Relaxed structures from a DFT study of the Σ99 (771)[1-10] symmetric tilt grain boundary in fcc Rh

They can include metastable forms and reference structures, such as a clean host or a free molecule. Learned potentials proposed many of the starting structures, and made any amorphous part.

One form of the boundary (Rh60), relaxed in r2SCAN:
60
Lattice="2.6874 0 0 -1.3437 13.3699 0 0 0 23.2173" pbc="T T T"
Rh 0.672 7.198 0.503
Rh 0.672 3.424 0.736
Rh -0.672 13.078 1.014
Rh -0.672 9.237 1.649
Rh 2.016 5.434 1.954
Rh 2.016 1.676 2.21
Rh 0.672 11.312 2.545
Rh 0.672 7.496 3.176
Rh 0.672 3.638 3.42
Rh -0.672 13.262 3.712
Rh 2.016 5.666 4.593
Rh -0.672 10.731 4.67
Rh 2.016 1.815 4.931
Rh -0.672 8.325 5.356
Rh 0.672 3.782 6.03
Rh 0.672 12.658 5.986
Rh 0.672 6.526 6.738
Rh 0.672 10.215 6.915
Rh 0.672 1.208 7.137
Rh 2.016 4.667 8.038
Rh -0.672 8.332 8.178
Rh -0.672 12.129 8.339
Rh 0.672 2.706 9.064
Rh 0.672 6.429 9.455
Rh 0.672 10.152 9.623
Rh 2.016 0.544 9.877
Rh 2.016 4.41 10.619
Rh -0.672 8.197 10.882
Rh -0.672 11.924 11.102
Rh 0.672 2.329 11.595
Rh 0.672 6.172 12.111
Rh 0.672 9.945 12.345
Rh 2.016 0.291 12.623
Rh 2.016 4.133 13.258
Rh -0.672 7.936 13.563
Rh -0.672 11.694 13.819
Rh 0.672 2.058 14.153
Rh 0.672 5.874 14.784
Rh 0.672 9.732 15.028
Rh 2.016 0.108 15.32
Rh -0.672 7.704 16.201
Rh 2.016 2.639 16.278
Rh -0.672 11.555 16.54
Rh 2.016 5.045 16.965
Rh 0.672 0.712 17.595
Rh 0.672 9.587 17.639
Rh 0.672 6.844 18.347
Rh 0.672 3.155 18.524
Rh 0.672 12.162 18.746
Rh -0.672 8.703 19.646
Rh 2.016 5.038 19.787
Rh 2.016 1.241 19.948
Rh 0.672 10.664 20.672
Rh 0.672 6.941 21.063
Rh 0.672 3.218 21.232
Rh -0.672 12.826 21.486
Rh -0.672 8.96 22.228
Rh 2.016 5.173 22.49
Rh 2.016 1.446 22.711
Rh 0.672 11.041 23.204

One form of the boundary (Rh68), relaxed in r2SCAN:
68
Lattice="2.6874 0 0 -1.3437 13.3699 0 0 0 26.3441" pbc="T T T"
Rh 1.344 9.855 0.232
Rh 1.344 6.042 0.543
Rh 1.344 2.317 0.802
Rh 0 11.928 1.268
Rh 0 8.069 1.729
Rh 0 4.303 2.026
Rh 0 0.579 2.349
Rh 1.344 10.118 2.826
Rh 1.344 6.324 3.235
Rh 1.344 2.578 3.533
Rh 0 12.179 3.891
Rh 0 8.35 4.401
Rh 0 4.588 4.733
Rh 0 0.804 5.027
Rh 1.344 10.401 5.399
Rh 1.344 6.645 5.949
Rh 1.344 2.791 6.202
Rh 0 12.391 6.568
Rh 0 4.821 7.381
Rh 0 9.88 7.538
Rh 0 0.971 7.731
Rh 0 7.468 8.15
Rh 1.344 2.942 8.809
Rh 1.344 11.802 8.84
Rh 1.344 5.679 9.543
Rh 1.344 9.355 9.775
Rh 1.344 0.38 9.933
Rh 0 3.79 10.823
Rh 0 7.464 11.015
Rh 0 11.296 11.194
Rh 1.344 1.814 11.888
Rh 1.344 5.545 12.273
Rh 1.344 9.298 12.472
Rh 1.344 13.042 12.775
Rh 0 3.515 13.404
Rh 0 7.327 13.715
Rh 0 11.053 13.974
Rh 1.344 1.442 14.44
Rh 1.344 5.301 14.901
Rh 1.344 9.067 15.198
Rh 1.344 12.791 15.521
Rh 0 3.251 15.998
Rh 0 7.046 16.407
Rh 0 10.792 16.705
Rh 1.344 1.191 17.063
Rh 1.344 5.02 17.573
Rh 1.344 8.782 17.905
Rh 1.344 12.566 18.199
Rh 0 2.969 18.571
Rh 0 6.725 19.121
Rh 0 10.579 19.374
Rh 1.344 0.979 19.74
Rh 1.344 8.548 20.553
Rh 1.344 3.49 20.71
Rh 1.344 12.399 20.903
Rh 1.344 5.902 21.322
Rh 0 1.568 22.012
Rh 0 10.428 21.981
Rh 0 7.691 22.715
Rh 0 4.014 22.947
Rh 0 12.99 23.105
Rh 1.344 9.58 23.995
Rh 1.344 5.906 24.188
Rh 1.344 2.073 24.366
Rh 0 11.556 25.06
Rh 0 7.824 25.445
Rh 0 4.072 25.644
Rh 0 0.328 25.947

One form of the boundary (Rh60), relaxed in r2SCAN:
60
Lattice="2.6874 0 0 -1.3437 13.3699 0 0 0 23.2457" pbc="T T T"
Rh 1.344 9.98 0.024
Rh 1.344 6.237 0.313
Rh 1.344 2.39 0.899
Rh 0 11.976 1.27
Rh 0 8.236 1.472
Rh 0 4.452 1.829
Rh 0 0.636 2.454
Rh 1.344 10.217 2.735
Rh 1.344 6.459 2.954
Rh 1.344 4.011 4.006
Rh 0 12.189 4.015
Rh 0 8.401 4.102
Rh 1.344 1.631 4.494
Rh 0 5.972 5.188
Rh 1.344 10.191 5.455
Rh 0 0.023 6.032
Rh 0 3.641 6.263
Rh 0 8.012 6.645
Rh 0 11.512 7.274
Rh 1.344 1.798 7.503
Rh 1.344 5.693 7.612
Rh 1.344 9.494 8.29
Rh 1.344 13.25 8.736
Rh 0 3.65 8.924
Rh 0 7.393 9.269
Rh 0 11.235 9.87
Rh 1.344 1.655 10.186
Rh 1.344 5.392 10.409
Rh 1.344 9.176 10.884
Rh 1.344 13.008 11.395
Rh 0 3.39 11.647
Rh 0 7.133 11.936
Rh 0 10.98 12.522
Rh 1.344 1.394 12.893
Rh 1.344 5.133 13.095
Rh 1.344 8.917 13.452
Rh 1.344 12.734 14.077
Rh 0 3.153 14.357
Rh 0 6.911 14.577
Rh 1.344 1.181 15.638
Rh 0 9.358 15.629
Rh 1.344 4.969 15.725
Rh 0 11.739 16.117
Rh 1.344 7.398 16.811
Rh 0 3.179 17.078
Rh 1.344 13.347 17.655
Rh 1.344 9.729 17.886
Rh 1.344 5.358 18.268
Rh 1.344 1.858 18.897
Rh 0 11.572 19.126
Rh 0 7.676 19.234
Rh 0 3.875 19.913
Rh 0 0.12 20.359
Rh 1.344 9.72 20.547
Rh 1.344 5.977 20.892
Rh 1.344 2.135 21.493
Rh 0 11.715 21.808
Rh 0 7.978 22.032
Rh 0 4.194 22.507
Rh 0 0.362 23.018

The cleaved cell (Rh60, net moment 1.3 μB), relaxed in r2SCAN:
60
Lattice="2.6874 0 0 -1.3437 13.3699 0 0 0 36.2173" pbc="T T F"
Rh 0.629 6.716 6.514
Rh 1.973 4.729 7.586
Rh -0.714 8.482 7.915
Rh -0.714 12.263 8.336
Rh 0.629 2.745 8.667
Rh 0.629 6.497 9.078
Rh 0.629 10.242 9.344
Rh 1.973 0.687 9.689
Rh 1.973 4.474 10.224
Rh -0.714 8.253 10.58
Rh -0.714 12.003 10.898
Rh 0.629 2.419 11.274
Rh 0.629 6.211 11.737
Rh 0.629 9.988 12.079
Rh 1.973 0.396 12.395
Rh 1.973 4.218 12.891
Rh -0.714 7.972 13.249
Rh -0.714 11.766 13.539
Rh 0.629 2.181 13.865
Rh 0.629 5.915 14.462
Rh 0.629 9.785 14.729
Rh 1.973 0.185 15.043
Rh -0.714 7.748 15.894
Rh 1.973 2.7 16.007
Rh -0.714 11.619 16.268
Rh 1.973 5.103 16.658
Rh 0.629 0.776 17.317
Rh 0.629 9.649 17.329
Rh 0.629 6.886 18.044
Rh 0.629 3.212 18.255
Rh 0.629 12.227 18.471
Rh -0.714 8.769 19.326
Rh 1.973 5.088 19.519
Rh 1.973 1.293 19.686
Rh 0.629 10.733 20.399
Rh 0.629 7.006 20.757
Rh 0.629 3.254 20.969
Rh -0.714 12.881 21.239
Rh -0.714 9.031 21.901
Rh 1.973 5.227 22.207
Rh 1.973 1.485 22.478
Rh 0.629 11.119 22.949
Rh 0.629 7.271 23.395
Rh 0.629 3.486 23.701
Rh -0.714 13.119 24.053
Rh -0.714 9.315 24.511
Rh 1.973 5.505 24.859
Rh 1.973 1.739 25.175
Rh 0.629 11.33 25.585
Rh 0.629 7.526 26.017
Rh 0.629 3.749 26.365
Rh -0.714 13.347 26.72
Rh -0.714 9.6 27.143
Rh 1.973 5.809 27.584
Rh 1.973 2.012 27.902
Rh 0.629 11.621 28.313
Rh 0.629 7.842 28.652
Rh 0.629 4.009 28.935
Rh 0.629 0.261 29.296
Rh -0.714 9.834 29.704

The cleaved cell (Rh60, net moment 5.6 μB), relaxed in r2SCAN:
60
Lattice="2.6874 0 0 -1.3437 13.3699 0 0 0 36.2173" pbc="T T F"
Rh 2.018 4.739 6.969
Rh -0.67 8.492 7.283
Rh -0.67 12.289 7.638
Rh 0.674 2.747 7.977
Rh 0.674 6.521 8.338
Rh 0.674 10.27 8.644
Rh 2.018 0.717 8.995
Rh 2.018 4.504 9.526
Rh -0.67 8.257 9.875
Rh -0.67 12.01 10.198
Rh 0.674 2.436 10.591
Rh 0.674 6.234 11.069
Rh 0.674 10.002 11.39
Rh 2.018 0.409 11.693
Rh 2.018 4.226 12.184
Rh -0.67 8.002 12.547
Rh -0.67 11.784 12.841
Rh 0.674 2.19 13.167
Rh 0.674 5.941 13.748
Rh 0.674 9.805 14.04
Rh 2.018 0.196 14.343
Rh -0.67 7.766 15.205
Rh 2.018 2.723 15.297
Rh -0.67 11.639 15.581
Rh 2.018 5.128 15.96
Rh 0.674 0.794 16.613
Rh 0.674 9.665 16.637
Rh 0.674 6.911 17.358
Rh 0.674 3.24 17.537
Rh 0.674 12.247 17.787
Rh -0.67 8.788 18.641
Rh 2.018 5.112 18.81
Rh 2.018 1.329 18.964
Rh 0.674 10.731 19.706
Rh 0.674 7.028 20.074
Rh 0.674 3.293 20.253
Rh -0.67 12.894 20.493
Rh -0.67 9.031 21.239
Rh 2.018 5.265 21.5
Rh 2.018 1.507 21.72
Rh 0.674 11.088 22.245
Rh 0.674 7.279 22.738
Rh 0.674 3.522 22.951
Rh -0.67 13.113 23.261
Rh -0.67 9.278 23.88
Rh 2.018 5.544 24.19
Rh 2.018 1.741 24.38
Rh 0.674 11.357 24.836
Rh 0.674 7.535 25.521
Rh 0.674 3.712 25.581
Rh -0.67 13.363 25.897
Rh -0.67 9.792 26.497
Rh 2.018 5.568 26.888
Rh 2.018 1.98 27.022
Rh 0.674 11.853 27.587
Rh -0.67 7.803 28.108
Rh 0.674 3.713 28.319
Rh 0.674 0.436 28.576
Rh 0.674 9.793 28.9
Rh 0.674 5.974 29.248
